Relaxed structures from a DFT study of interstitial C at the (131) twin boundary in C54 TiSi2

They can include metastable forms and reference structures, such as a clean host or a free molecule. Learned potentials proposed many of the starting structures, and made any amorphous part.

A periodic cell (CSi96Ti48), relaxed in r2SCAN with the first 24 atoms held:
145
Lattice="6.2638 7.4844 0 -3.5063 7.4844 0 0 0 27.4326" pbc="T T T"
Ti 1.402 2.964 0.413
Si 0.336 5.353 0.404
Si -0.906 8.06 0.448
Si 3.979 8.061 0.448
Ti 2.78 10.448 0.413
Si 1.715 12.837 0.404
Si 0.205 0.773 0.925
Si 1.583 8.257 0.925
Ti -2.142 5.871 0.962
Ti 2.743 5.87 0.962
Si -1.057 3.393 1.124
Si 0.322 10.877 1.124
Si 1.327 4.375 25.55
Ti 0.109 6.912 25.626
Ti 4.994 6.912 25.626
Si 2.706 11.86 25.55
Si -0.995 9.371 25.68
Si 3.89 9.371 25.68
Si -2.344 6.435 25.895
Si 2.541 6.435 25.895
Si 0.037 1.687 26.008
Si 1.417 9.171 26.008
Ti -1.098 4.062 26.09
Ti 0.281 11.545 26.09
Ti 0.248 6.971 2.617
Ti 5.131 6.969 2.612
Si 1.45 4.5 2.725
Si -0.925 9.43 2.658
Si 3.959 9.428 2.657
Si 2.827 11.982 2.72
Ti 0.147 2.375 3.217
Si -1 4.83 3.213
Si 3.885 4.83 3.22
Ti 1.526 9.858 3.219
Si -2.201 7.366 3.277
Si 2.686 7.366 3.282
Si 1.424 5.994 4.95
Si 2.8 13.472 4.938
Ti 2.598 3.517 4.973
Si 0.269 8.518 4.989
Si 5.152 8.517 4.983
Ti 3.975 10.995 4.963
Si 0.154 3.902 5.537
Ti -1.022 6.382 5.504
Ti 3.865 6.383 5.516
Si -2.178 8.854 5.477
Si 2.705 8.853 5.486
Si 1.537 11.386 5.545
Si -1.12 2.498 7.174
Ti -3.452 7.504 7.215
Ti 1.437 7.515 7.242
Si 0.267 9.987 7.184
Si -2.285 5.033 7.251
Si 2.602 5.049 7.275
Ti 1.325 2.908 7.784
Si 0.151 5.384 7.762
Si -1.016 7.907 7.815
Si 3.882 7.9 7.835
Ti 2.704 10.383 7.802
Si 1.534 12.867 7.77
Si -2.289 6.472 9.426
Si 0.012 1.548 9.471
Ti -1.12 4.024 9.486
Si 2.606 6.516 9.51
Si 1.429 9.037 9.518
Ti 0.262 11.52 9.494
Si -1.041 9.4 9.963
Si 3.857 9.383 10.043
Si 1.325 4.423 10.093
Ti 0.141 6.888 10.112
Si 2.706 11.899 10.097
Ti 5.044 6.893 10.152
Si 0.034 3.09 11.736
Ti -2.271 7.993 11.681
Si 1.419 10.62 11.813
Si -1.129 5.538 11.901
Ti 2.667 8.054 11.867
Si 3.749 5.585 11.967
Si 0.24 8.585 12.045
Si 1.338 5.819 12.302
Si 5.123 8.525 12.259
Si 2.723 13.272 12.309
Ti 2.461 3.377 12.387
Ti 3.849 10.888 12.376
C -1.155 8.616 13.263
Ti -0.017 4.504 14.106
Si 2.403 9.566 14.111
Ti 1.352 11.993 14.14
Si 0.975 2.064 14.165
Si -1.285 6.901 14.196
Si 3.633 6.914 14.174
Si 1.175 6.664 14.726
Si 2.534 14.205 14.687
Ti 0.052 9.095 14.835
Ti 4.868 9.091 14.761
Si 2.437 4.079 14.887
Si 3.809 11.553 14.85
Si -1.195 5.509 16.445
Si 3.682 5.535 16.407
Ti -2.387 7.988 16.422
Ti 2.508 7.994 16.387
Si -0.082 2.985 16.507
Si 1.321 10.489 16.514
Ti 1.236 5.106 16.988
Si -1.138 10.139 17.005
Si 3.755 10.146 16.976
Ti 2.617 12.613 16.968
Si 0.069 7.581 17.076
Si 4.944 7.596 17.057
Si -0.043 1.497 18.719
Ti -1.217 3.97 18.733
Si 1.334 8.987 18.715
Ti 0.161 11.458 18.746
Si -2.394 6.45 18.764
Si 2.492 6.453 18.757
Si 1.223 3.586 19.325
Si 0.055 6.112 19.26
Si 4.938 6.117 19.253
Ti -1.104 8.587 19.291
Ti 3.778 8.59 19.287
Si 2.605 11.076 19.312
Si 2.501 4.992 20.956
Ti 1.325 7.46 21.008
Ti 6.21 7.46 21.004
Si 0.164 9.933 21.039
Si 5.048 9.935 21.035
Si 3.881 12.473 20.956
Si 1.23 2.103 21.541
Si 2.611 9.589 21.535
Ti 0.063 4.589 21.572
Si -1.115 7.066 21.605
Si 3.77 7.069 21.601
Ti 1.441 12.075 21.567
Ti 2.502 3.459 23.259
Si 1.351 5.946 23.293
Si 0.154 8.461 23.263
Si 5.04 8.461 23.262
Ti 3.881 10.943 23.259
Si 2.728 13.43 23.291
Si 0.056 3.071 23.845
Si -1.082 5.587 23.782
Si 3.804 5.588 23.782
Si 1.435 10.556 23.844
Ti -2.282 8.084 23.877
Ti 2.604 8.085 23.875

A periodic cell (CSi96Ti48), relaxed in r2SCAN with the first 24 atoms held:
145
Lattice="6.2638 7.4844 0 -3.5063 7.4844 0 0 0 27.4326" pbc="T T T"
Ti 1.402 2.964 0.413
Si 0.336 5.353 0.404
Si -0.906 8.06 0.448
Si 3.979 8.061 0.448
Ti 2.78 10.448 0.413
Si 1.715 12.837 0.404
Si 0.205 0.773 0.925
Si 1.583 8.257 0.925
Ti -2.142 5.871 0.962
Ti 2.743 5.87 0.962
Si -1.057 3.393 1.124
Si 0.322 10.877 1.124
Si 1.327 4.375 25.55
Ti 0.109 6.912 25.626
Ti 4.994 6.912 25.626
Si 2.706 11.86 25.55
Si -0.995 9.371 25.68
Si 3.89 9.371 25.68
Si -2.344 6.435 25.895
Si 2.541 6.435 25.895
Si 0.037 1.687 26.008
Si 1.417 9.171 26.008
Ti -1.098 4.062 26.09
Ti 0.281 11.545 26.09
Ti 0.242 6.974 2.618
Ti 5.128 6.974 2.617
Si 1.444 4.504 2.726
Si -0.93 9.433 2.661
Si 3.955 9.433 2.661
Si 2.824 11.988 2.727
Ti 0.142 2.379 3.226
Si -1.005 4.834 3.221
Si 3.88 4.834 3.222
Ti 1.521 9.863 3.224
Si -2.206 7.372 3.287
Si 2.68 7.369 3.285
Ti 2.588 3.522 4.976
Si 1.411 5.998 4.952
Si 0.259 8.527 4.998
Si 5.144 8.523 4.994
Ti 3.969 11.005 4.975
Si 2.792 13.482 4.952
Ti -1.031 6.391 5.521
Ti 3.853 6.389 5.519
Si -2.187 8.861 5.494
Si 2.698 8.858 5.485
Si 0.146 3.91 5.555
Si 1.525 11.392 5.55
Si -1.13 2.507 7.191
Ti -3.458 7.52 7.247
Ti 1.422 7.522 7.24
Si 0.244 9.994 7.195
Si -2.298 5.049 7.276
Si 2.587 5.051 7.278
Ti 1.308 2.913 7.812
Si 0.141 5.399 7.781
Si 3.865 7.907 7.828
Ti 2.684 10.39 7.796
Si 1.52 12.877 7.776
Si -1.021 7.919 7.853
Si 0.021 1.558 9.543
Ti -1.127 4.042 9.5
Si -2.285 6.507 9.479
Si 2.592 6.53 9.505
Si 1.386 9.04 9.52
Ti 0.245 11.528 9.504
Si -1.04 9.41 10.048
Si 3.803 9.407 9.978
Si 1.32 4.446 10.094
Ti 5.03 6.9 10.129
Si 2.691 11.899 10.083
Ti 0.15 6.908 10.155
Si 0.052 3.185 11.761
Ti -2.259 8.038 11.83
Ti 2.644 8.066 11.85
Si 1.421 10.593 11.811
Si 3.743 5.605 11.94
Si -1.136 5.632 12.001
Si 5.07 8.644 12.082
Si 0.2 8.549 12.229
Si 2.7 13.216 12.223
Si 1.339 5.82 12.306
Ti 2.476 3.442 12.383
Ti 3.858 10.905 12.36
C -0.022 0.773 13.47
Ti -0.003 4.5 14.136
Si 2.413 9.594 14.095
Ti 1.371 12.03 14.12
Si 1.095 2.109 14.155
Si -1.178 6.929 14.197
Si 3.575 6.881 14.187
Si 2.596 14.166 14.624
Si 1.179 6.683 14.712
Ti 4.877 9.074 14.727
Ti 0.036 9.102 14.753
Si 2.474 4.117 14.872
Si 3.819 11.559 14.85
Si -1.174 5.506 16.409
Si 3.705 5.534 16.424
Ti -2.334 7.971 16.423
Ti 2.518 7.993 16.389
Si -0.037 2.957 16.454
Si 1.336 10.475 16.469
Ti 1.255 5.089 16.984
Si 0.096 7.58 17.044
Si 4.981 7.585 17.015
Si -1.094 10.137 16.97
Si 3.78 10.143 16.978
Ti 2.641 12.593 16.975
Si -0.028 1.487 18.698
Ti -1.197 3.964 18.73
Si 2.509 6.447 18.749
Si 1.354 8.978 18.703
Ti 0.178 11.452 18.729
Si -2.372 6.441 18.753
Si 4.958 6.106 19.247
Si 1.243 3.571 19.307
Si 0.072 6.104 19.254
Ti -1.089 8.581 19.27
Ti 3.796 8.585 19.271
Si 2.622 11.064 19.309
Si 2.514 4.984 20.946
Ti 1.338 7.456 21.001
Ti 6.221 7.454 20.997
Si 0.173 9.928 21.029
Si 5.057 9.928 21.029
Si 3.893 12.468 20.951
Si 1.24 2.098 21.53
Si 2.619 9.584 21.531
Ti 0.073 4.584 21.562
Si -1.104 7.063 21.596
Si 3.781 7.062 21.593
Ti 1.452 12.07 21.561
Ti 2.509 3.453 23.254
Si 1.356 5.943 23.288
Si 0.161 8.459 23.258
Si 5.046 8.459 23.258
Ti 3.887 10.939 23.254
Si 2.735 13.428 23.288
Si 0.061 3.069 23.841
Si -1.077 5.584 23.78
Si 3.808 5.584 23.779
Si 1.441 10.553 23.841
Ti -2.276 8.082 23.873
Ti 2.609 8.082 23.873

A periodic cell (CSi96Ti48), relaxed in r2SCAN with the first 24 atoms held:
145
Lattice="6.2638 7.4844 0 -3.5063 7.4844 0 0 0 27.4326" pbc="T T T"
Ti 1.402 2.964 0.413
Si 0.336 5.353 0.404
Si -0.906 8.06 0.448
Si 3.979 8.061 0.448
Ti 2.78 10.448 0.413
Si 1.715 12.837 0.404
Si 0.205 0.773 0.925
Si 1.583 8.257 0.925
Ti -2.142 5.871 0.962
Ti 2.743 5.87 0.962
Si -1.057 3.393 1.124
Si 0.322 10.877 1.124
Si 1.327 4.375 25.55
Ti 0.109 6.912 25.626
Ti 4.994 6.912 25.626
Si 2.706 11.86 25.55
Si -0.995 9.371 25.68
Si 3.89 9.371 25.68
Si -2.344 6.435 25.895
Si 2.541 6.435 25.895
Si 0.037 1.687 26.008
Si 1.417 9.171 26.008
Ti -1.098 4.062 26.09
Ti 0.281 11.545 26.09
Ti 0.249 6.976 2.624
Ti 5.134 6.974 2.622
Si 1.449 4.504 2.731
Si -0.926 9.434 2.664
Si 3.96 9.432 2.663
Si 2.828 11.986 2.728
Ti 0.146 2.378 3.228
Si -0.999 4.834 3.225
Si 3.886 4.834 3.223
Ti 1.526 9.861 3.226
Si -2.199 7.371 3.286
Si 2.687 7.371 3.287
Ti 2.6 3.522 4.98
Si 1.425 5.993 4.953
Si 0.271 8.52 4.997
Si 5.155 8.524 5.002
Ti 3.979 11.004 4.984
Si 2.804 13.481 4.952
Ti -1.019 6.388 5.523
Ti 3.866 6.388 5.525
Si -2.177 8.862 5.492
Si 2.707 8.857 5.494
Si 0.16 3.906 5.562
Si 1.537 11.389 5.553
Si -1.111 2.506 7.204
Ti -3.442 7.52 7.244
Si 0.264 9.992 7.2
Si -2.281 5.05 7.28
Si 2.593 5.051 7.275
Ti 1.44 7.52 7.258
Ti 1.33 2.907 7.823
Si 0.157 5.39 7.784
Si -1 7.923 7.824
Si 3.885 7.908 7.843
Ti 2.705 10.388 7.809
Si 1.528 12.877 7.754
Si 0.032 1.562 9.54
Ti -1.098 4.04 9.511
Si 2.615 6.518 9.513
Si -2.26 6.581 9.497
Si 1.412 9.037 9.549
Ti 0.26 11.512 9.502
Si 3.848 9.41 10.046
Si 2.762 12.012 9.974
Si 1.337 4.422 10.12
Si -1.031 9.373 10.08
Ti 0.171 6.897 10.151
Ti 5.043 6.912 10.152
Si 1.493 10.737 11.519
Si 0.079 3.086 11.812
Si -1.136 5.575 11.923
Si 3.742 5.622 11.948
Ti -2.301 8.035 11.867
Ti 2.61 8.091 11.87
Si 5.062 8.551 12.194
Si 1.346 5.783 12.322
Si 0.091 8.209 12.346
Si 2.703 13.258 12.27
Ti 2.545 3.378 12.408
Ti 3.88 10.914 12.364
C 1.116 9.67 13
Si 1.039 2.098 14.116
Ti -0.037 4.501 14.119
Ti 1.325 11.932 14.085
Si -1.256 6.884 14.183
Si 3.636 6.913 14.158
Si 2.474 9.568 14.347
Si 2.534 14.182 14.617
Si 1.159 6.664 14.683
Ti 4.913 9.085 14.707
Ti -0.013 9.089 14.765
Si 3.797 11.586 14.832
Si 2.401 4.063 14.872
Si -1.199 5.507 16.419
Si 3.685 5.533 16.37
Ti -2.388 7.975 16.351
Ti 2.488 7.975 16.369
Si -0.071 2.966 16.468
Si 1.301 10.465 16.504
Ti 1.236 5.097 16.971
Si 4.949 7.588 17.026
Si -1.15 10.124 16.983
Si 3.758 10.134 16.953
Ti 2.614 12.591 16.962
Si 0.055 7.577 17.057
Si -0.042 1.488 18.698
Ti -1.221 3.959 18.713
Si -2.398 6.443 18.741
Si 2.488 6.442 18.745
Si 1.331 8.978 18.7
Ti 0.158 11.452 18.712
Si 0.051 6.104 19.244
Si 4.936 6.112 19.233
Si 1.222 3.574 19.312
Ti -1.107 8.576 19.278
Ti 3.779 8.583 19.265
Si 2.602 11.065 19.304
Si 2.501 4.986 20.944
Si 3.881 12.468 20.941
Ti 1.323 7.454 20.993
Ti 6.209 7.454 20.988
Si 0.159 9.93 21.024
Si 5.044 9.928 21.023
Si 1.228 2.098 21.53
Si 2.607 9.585 21.526
Ti 0.061 4.585 21.559
Si -1.118 7.062 21.596
Si 3.769 7.065 21.591
Ti 1.441 12.07 21.556
Ti 2.501 3.456 23.25
Si 1.35 5.942 23.285
Si 0.155 8.459 23.256
Si 5.041 8.459 23.254
Ti 3.88 10.939 23.251
Si 2.728 13.428 23.282
Si 0.056 3.069 23.842
Si -1.082 5.585 23.778
Si 3.803 5.586 23.777
Si 1.434 10.554 23.84
Ti -2.282 8.082 23.873
Ti 2.604 8.082 23.871

A periodic cell (CSi96Ti48), relaxed in r2SCAN with the first 24 atoms held:
145
Lattice="6.2638 7.4844 0 -3.5063 7.4844 0 0 0 27.4326" pbc="T T T"
Ti 1.402 2.964 0.413
Si 0.336 5.353 0.404
Si -0.906 8.06 0.448
Si 3.979 8.061 0.448
Ti 2.78 10.448 0.413
Si 1.715 12.837 0.404
Si 0.205 0.773 0.925
Si 1.583 8.257 0.925
Ti -2.142 5.871 0.962
Ti 2.743 5.87 0.962
Si -1.057 3.393 1.124
Si 0.322 10.877 1.124
Si 1.327 4.375 25.55
Ti 0.109 6.912 25.626
Ti 4.994 6.912 25.626
Si 2.706 11.86 25.55
Si -0.995 9.371 25.68
Si 3.89 9.371 25.68
Si -2.344 6.435 25.895
Si 2.541 6.435 25.895
Si 0.037 1.687 26.008
Si 1.417 9.171 26.008
Ti -1.098 4.062 26.09
Ti 0.281 11.545 26.09
Ti 0.279 6.979 2.623
Ti 5.165 6.979 2.624
Si 1.477 4.506 2.729
Si -0.899 9.435 2.665
Si 3.989 9.436 2.667
Si 2.858 11.991 2.732
Ti 0.179 2.386 3.218
Si -0.964 4.844 3.212
Si 3.92 4.841 3.209
Ti 1.558 9.868 3.211
Si -2.165 7.376 3.277
Si 2.719 7.376 3.274
Si 1.488 6.007 4.949
Ti 2.662 3.531 4.974
Si 0.333 8.53 4.987
Si 5.217 8.537 5
Ti 4.043 11.019 4.975
Si 2.87 13.495 4.953
Si 0.225 3.924 5.541
Ti -0.95 6.406 5.515
Ti 3.93 6.406 5.504
Si -2.108 8.876 5.481
Si 2.774 8.881 5.473
Si 1.602 11.406 5.532
Si -1.013 2.538 7.195
Ti -3.345 7.546 7.244
Ti 1.534 7.536 7.227
Si 0.364 10.007 7.184
Si -2.182 5.064 7.272
Si 2.692 5.079 7.266
Si 1.636 12.898 7.729
Ti 1.436 2.941 7.797
Si 0.257 5.421 7.775
Si -0.901 7.937 7.822
Si 3.977 7.948 7.806
Ti 2.805 10.415 7.789
Ti 0.372 11.531 9.447
Si 0.186 1.629 9.526
Ti -0.995 4.07 9.503
Si -2.135 6.551 9.488
Si 2.736 6.552 9.467
Si 1.546 9.056 9.518
Ti 5.225 6.999 10.05
Si -0.887 9.44 10.041
Si 3.996 9.417 10.031
Si 2.836 11.931 10.054
Si 1.452 4.512 10.158
Ti 0.288 6.932 10.197
Si 4.142 5.453 11.523
Si 1.525 10.57 11.704
Si 0.137 3.136 11.758
Ti 2.847 7.987 11.817
Ti -2.055 8.09 11.794
Si -1.134 5.573 11.894
Si 0.398 8.555 12.315
Si 5.291 8.56 12.282
Ti 2.548 3.534 12.43
Si 1.232 5.823 12.434
Ti 3.91 10.894 12.377
Si 2.821 13.398 12.37
C 3.05 5.877 12.887
Si 0.874 1.979 14.014
Si 2.246 9.496 14.006
Ti -0.16 4.46 14.139
Si -1.45 6.905 14.144
Ti 1.205 12.005 14.054
Si 3.474 6.921 14.351
Ti -0.167 9.037 14.75
Ti 4.729 9.06 14.742
Si 2.39 14.135 14.75
Si 0.871 6.644 14.848
Si 2.269 3.923 14.942
Si 3.67 11.508 14.854
Si -1.335 5.488 16.393
Si 3.554 5.474 16.416
Ti -2.527 7.946 16.393
Ti 2.356 7.943 16.381
Si 1.194 10.421 16.447
Si -0.199 2.928 16.462
Ti 1.099 5.056 16.996
Si -1.25 10.067 16.998
Si 3.63 10.098 16.957
Ti 2.49 12.553 16.985
Si -0.082 7.56 17.078
Si 4.816 7.554 17.068
Si -0.14 1.467 18.701
Ti -1.319 3.934 18.715
Si 2.392 6.416 18.748
Si 1.235 8.951 18.699
Ti 0.065 11.423 18.714
Si -2.494 6.412 18.751
Si 1.127 3.555 19.318
Si -0.039 6.078 19.258
Si 4.847 6.086 19.257
Ti -1.204 8.553 19.297
Ti 3.684 8.558 19.282
Si 2.508 11.039 19.308
Si 2.435 4.966 20.944
Si 3.814 12.449 20.941
Ti 1.259 7.438 20.995
Ti 6.146 7.437 20.995
Si 0.097 9.909 21.024
Si 4.98 9.908 21.024
Si 1.168 2.086 21.542
Si 2.548 9.571 21.537
Ti -0.002 4.568 21.571
Si -1.178 7.043 21.61
Si 3.707 7.046 21.602
Ti 1.376 12.052 21.567
Ti 2.47 3.447 23.252
Si 1.315 5.932 23.285
Si 5.007 8.45 23.255
Si 0.123 8.451 23.255
Ti 3.848 10.93 23.251
Si 2.694 13.415 23.283
Si 0.026 3.062 23.849
Si -1.11 5.579 23.785
Si 3.774 5.581 23.783
Si 1.405 10.548 23.848
Ti -2.312 8.076 23.878
Ti 2.574 8.077 23.878

A periodic cell (CSi96Ti48), relaxed in r2SCAN with the first 24 atoms held:
145
Lattice="6.2638 7.4844 0 -3.5063 7.4844 0 0 0 27.4326" pbc="T T T"
Ti 1.402 2.964 0.413
Si 0.336 5.353 0.404
Si -0.906 8.06 0.448
Si 3.979 8.061 0.448
Ti 2.78 10.448 0.413
Si 1.715 12.837 0.404
Si 0.205 0.773 0.925
Si 1.583 8.257 0.925
Ti -2.142 5.871 0.962
Ti 2.743 5.87 0.962
Si -1.057 3.393 1.124
Si 0.322 10.877 1.124
Si 1.327 4.375 25.55
Ti 0.109 6.912 25.626
Ti 4.994 6.912 25.626
Si 2.706 11.86 25.55
Si -0.995 9.371 25.68
Si 3.89 9.371 25.68
Si -2.344 6.435 25.895
Si 2.541 6.435 25.895
Si 0.037 1.687 26.008
Si 1.417 9.171 26.008
Ti -1.098 4.062 26.09
Ti 0.281 11.545 26.09
Ti 0.242 6.968 2.62
Ti 5.127 6.969 2.62
Si 1.443 4.497 2.728
Si -0.932 9.427 2.662
Si 3.954 9.427 2.662
Si 2.822 11.981 2.727
Ti 0.14 2.37 3.231
Si -1.007 4.826 3.229
Si 3.878 4.826 3.227
Ti 1.519 9.854 3.23
Si -2.207 7.364 3.292
Si 2.678 7.362 3.29
Ti 2.585 3.507 4.982
Si 1.409 5.984 4.958
Si 0.254 8.512 5.003
Si 5.14 8.511 5.002
Ti 3.966 10.991 4.983
Si 2.789 13.467 4.958
Ti -1.034 6.374 5.531
Ti 3.851 6.371 5.526
Si -2.194 8.846 5.501
Si 2.692 8.842 5.495
Si 0.145 3.893 5.564
Si 1.522 11.375 5.559
Si -1.134 2.49 7.201
Si 0.239 9.972 7.204
Si -2.302 5.028 7.287
Si 2.582 5.028 7.283
Ti -3.465 7.5 7.258
Ti 1.416 7.501 7.256
Ti 1.303 2.888 7.832
Si 0.133 5.369 7.794
Si 3.858 7.891 7.841
Ti 2.681 10.37 7.811
Si 1.513 12.851 7.785
Si -1.026 7.898 7.862
Si 0.015 1.526 9.546
Ti -1.135 4.016 9.53
Si -2.292 6.493 9.505
Si 2.585 6.495 9.508
Si 1.38 9.02 9.537
Ti 0.237 11.5 9.516
Si 3.807 9.37 10.012
Si 1.312 4.407 10.114
Ti 0.14 6.88 10.139
Ti 5.023 6.866 10.126
Si -1.056 9.369 10.077
Si 2.683 11.893 10.111
Si 0.057 3.103 11.843
Si 1.422 10.561 11.814
Si -1.159 5.598 11.949
Si 3.733 5.597 11.939
Ti 2.612 8.046 11.852
Ti -2.286 8.035 11.952
Si 5.023 8.563 12.063
Si 0.183 8.517 12.211
Si 1.321 5.802 12.271
Si 2.675 13.226 12.259
Ti 2.49 3.431 12.367
Ti 3.847 10.896 12.364
Si 1.09 2.287 14.102
Ti -0.024 4.546 14.128
Si -1.048 6.91 14.073
Si 3.616 6.941 14.116
Si 2.459 9.563 14.098
Ti 1.359 11.979 14.112
C -2.654 7.922 14.2
Si 1.256 6.69 14.714
Ti 0.09 9.14 14.727
Ti 4.964 9.073 14.679
Si 3.827 11.534 14.832
Si 2.367 14.113 14.789
Si 2.474 4.155 14.857
Si -1.176 5.565 16.352
Si 3.7 5.558 16.436
Ti -2.35 8.015 16.379
Ti 2.523 8.02 16.382
Si -0.039 2.997 16.463
Si 1.342 10.481 16.48
Si 3.79 10.153 16.936
Ti 2.647 12.62 16.941
Ti 1.25 5.124 16.973
Si 0.09 7.619 17.03
Si 4.965 7.627 17.029
Si -1.108 10.158 16.953
Si -0.025 1.519 18.708
Ti -1.197 3.984 18.701
Si -2.376 6.453 18.747
Si 1.352 9 18.698
Ti 0.178 11.469 18.719
Si 2.504 6.465 18.751
Si 0.068 6.13 19.235
Si 4.955 6.126 19.234
Si 1.242 3.601 19.303
Ti -1.089 8.602 19.261
Ti 3.797 8.606 19.261
Si 2.625 11.085 19.297
Si 2.514 4.999 20.942
Si 3.894 12.482 20.941
Ti 1.337 7.468 20.99
Ti 6.222 7.469 20.982
Si 0.172 9.943 21.023
Si 5.054 9.945 21.024
Si 1.238 2.112 21.524
Si 2.618 9.597 21.521
Ti 0.074 4.597 21.555
Si -1.105 7.076 21.589
Si 3.783 7.076 21.588
Ti 1.453 12.081 21.553
Ti 3.886 10.948 23.249
Ti 2.507 3.462 23.25
Si 1.356 5.95 23.283
Si 0.161 8.466 23.255
Si 5.046 8.467 23.254
Si 2.735 13.435 23.281
Si 0.061 3.076 23.839
Si -1.076 5.591 23.776
Si 3.809 5.591 23.774
Si 1.44 10.56 23.839
Ti -2.276 8.088 23.869
Ti 2.61 8.089 23.867

A periodic cell (CSi96Ti48), relaxed in r2SCAN with the first 24 atoms held:
145
Lattice="6.2638 7.4844 0 -3.5063 7.4844 0 0 0 27.4326" pbc="T T T"
Ti 1.402 2.964 0.413
Si 0.336 5.353 0.404
Si -0.906 8.06 0.448
Si 3.979 8.061 0.448
Ti 2.78 10.448 0.413
Si 1.715 12.837 0.404
Si 0.205 0.773 0.925
Si 1.583 8.257 0.925
Ti -2.142 5.871 0.962
Ti 2.743 5.87 0.962
Si -1.057 3.393 1.124
Si 0.322 10.877 1.124
Si 1.327 4.375 25.55
Ti 0.109 6.912 25.626
Ti 4.994 6.912 25.626
Si 2.706 11.86 25.55
Si -0.995 9.371 25.68
Si 3.89 9.371 25.68
Si -2.344 6.435 25.895
Si 2.541 6.435 25.895
Si 0.037 1.687 26.008
Si 1.417 9.171 26.008
Ti -1.098 4.062 26.09
Ti 0.281 11.545 26.09
Ti 0.244 6.97 2.618
Ti 5.127 6.969 2.616
Si 1.445 4.498 2.726
Si -0.929 9.429 2.661
Si 3.954 9.428 2.66
Si 2.823 11.983 2.725
Ti 0.142 2.372 3.224
Si -1.004 4.829 3.223
Si 3.879 4.827 3.226
Ti 1.521 9.857 3.227
Si -2.206 7.364 3.284
Si 2.68 7.366 3.289
Ti 2.59 3.514 4.982
Si 1.414 5.99 4.955
Si 0.261 8.516 5
Si 5.143 8.515 4.995
Ti 3.966 10.996 4.975
Si 2.79 13.471 4.95
Ti -1.032 6.378 5.518
Ti 3.854 6.381 5.527
Si -2.187 8.848 5.485
Si 2.696 8.851 5.497
Si 0.145 3.899 5.551
Si 1.527 11.383 5.561
Si -1.135 2.491 7.191
Ti -3.463 7.506 7.239
Ti 1.425 7.508 7.249
Si 0.252 9.978 7.2
Si -2.3 5.033 7.271
Si 2.588 5.039 7.285
Ti 1.309 2.893 7.793
Si 0.137 5.38 7.772
Si -1.024 7.894 7.832
Ti 2.689 10.378 7.823
Si 1.519 12.863 7.789
Si 3.866 7.9 7.853
Si 0.013 1.538 9.509
Ti -1.143 4.02 9.486
Si -2.3 6.495 9.489
Si 2.592 6.515 9.515
Si 1.398 9.023 9.542
Ti 0.244 11.515 9.514
Si -1.051 9.393 10.012
Si 1.306 4.424 10.079
Ti 0.136 6.886 10.141
Si 3.832 9.377 10.061
Si 2.69 11.897 10.119
Ti 5.03 6.89 10.16
Si 0.018 3.11 11.731
Ti -2.237 8.029 11.779
Si 1.412 10.595 11.827
Si -1.166 5.573 11.914
Si 3.727 5.56 11.924
Ti 2.637 8.039 11.922
Si 0.197 8.549 12.162
Si 5.123 8.567 12.219
Ti 2.433 3.39 12.332
Si 1.3 5.767 12.29
Si 2.699 13.283 12.316
Ti 3.835 10.895 12.383
Si 0.926 1.98 13.986
Si 3.729 6.942 14.035
Ti -0.155 4.455 14.066
Si -1.371 6.921 14.102
Si 2.353 9.607 14.112
Ti 1.261 12.021 14.157
Si 1.047 6.64 14.609
Ti -0.027 9.071 14.692
Ti 4.822 9.082 14.742
Si 2.266 3.993 14.769
Si 2.514 14.151 14.778
Si 3.737 11.539 14.865
C 2.811 5.813 15.249
Si -1.201 5.548 16.333
Ti -2.352 8.025 16.35
Si -0.093 2.989 16.444
Ti 2.517 7.937 16.357
Si 1.311 10.457 16.458
Si 3.814 5.615 16.783
Ti 1.249 5.133 16.898
Si -1.119 10.186 16.907
Si 0.07 7.594 17.028
Si 5.003 7.673 17.042
Si 3.743 10.122 16.975
Ti 2.656 12.578 17
Si -0.03 1.521 18.712
Ti -1.22 3.974 18.704
Si -2.382 6.463 18.744
Si 1.354 8.979 18.691
Ti 0.169 11.44 18.724
Si 2.486 6.463 18.777
Si 0.053 6.117 19.225
Si 1.228 3.604 19.285
Si 4.951 6.109 19.285
Ti -1.091 8.596 19.259
Ti 3.794 8.592 19.291
Si 2.613 11.058 19.317
Si 2.509 4.984 20.945
Si 3.887 12.478 20.942
Ti 1.331 7.456 20.987
Ti 6.22 7.469 20.996
Si 0.168 9.926 21.032
Si 5.05 9.943 21.032
Si 1.238 2.113 21.521
Si 2.616 9.587 21.532
Ti 0.07 4.598 21.552
Si -1.108 7.071 21.593
Si 3.777 7.067 21.61
Ti 1.449 12.07 21.564
Ti 2.507 3.457 23.252
Si 1.351 5.945 23.286
Si 0.161 8.462 23.257
Si 5.045 8.468 23.259
Ti 3.885 10.947 23.252
Si 2.733 13.433 23.286
Si 0.06 3.077 23.84
Si -1.078 5.59 23.777
Si 3.806 5.587 23.778
Si 1.439 10.556 23.843
Ti -2.277 8.088 23.867
Ti 2.608 8.084 23.872
